Relaxed point defects in KSr2Ir6Si6 (Fmmm)

Each is one defect in a periodic cell, named by the atoms that it adds and removes. Nearby atoms may have rearranged, and its site needn't be the most stable one. Unless it was free, the lattice is the bulk crystal's, which may come from another functional.

One Sr vacancy (Ir24K4Si24Sr7), relaxed in r2SCAN:
59
Lattice="0 0 10.6136 -5.8303 8.7451 -5.3068 -23.3212 17.4902 0" pbc="T T T"
Si -14.616 14.574 -3.949
Si -17.491 17.464 -3.932
Ir -13.129 13.125 -2.699
Ir -16.042 16.022 -2.711
Ir -10.217 10.203 -2.624
Ir -21.876 18.96 -2.649
Ir -24.772 21.868 -2.609
Ir -27.685 24.764 -2.599
Si -17.491 14.58 -1.515
Si -20.394 17.473 -1.524
Si -23.321 20.426 -1.386
Si -26.196 23.319 -1.358
Sr -2.916 2.87 0
Sr -5.83 5.829 0
K -8.74 8.777 0
Sr -11.661 11.689 0
Sr -14.575 14.595 0
K -17.491 17.465 0
Si -23.321 20.426 1.386
Si -26.196 23.319 1.358
Si -14.585 11.682 1.482
Si -17.491 14.58 1.515
Si -20.394 17.473 1.524
Ir -1.446 1.47 2.649
Ir -4.362 4.38 2.608
Ir -7.297 7.274 2.599
Ir -13.104 10.203 2.624
Ir -10.217 10.203 2.624
Ir -21.876 18.96 2.649
Ir -24.772 21.868 2.609
Ir -27.685 24.764 2.599
Ir -16.04 13.123 2.698
Ir -13.129 13.125 2.699
Ir -18.939 16.022 2.711
Ir -16.042 16.022 2.711
Si -2.906 2.937 3.825
Si -5.83 5.833 3.798
Si -8.757 8.728 3.782
Si -11.661 11.643 3.864
Si -14.616 14.574 3.949
Si -23.321 17.502 3.865
Si -17.491 17.464 3.932
K -5.83 8.716 5.307
Sr -14.575 11.615 5.307
K -20.411 17.522 5.307
Sr -23.321 20.421 5.307
Sr -26.237 23.34 5.307
Si -23.321 17.502 6.748
Si -2.906 2.937 6.789
Si -5.83 5.833 6.815
Si -8.757 8.728 6.831
Si -11.661 11.643 6.75
Ir -16.04 13.123 7.915
Ir -18.939 16.022 7.903
Ir -1.446 1.47 7.965
Ir -4.362 4.38 8.006
Ir -7.297 7.274 8.014
Ir -13.104 10.203 7.989
Si -14.585 11.682 9.132
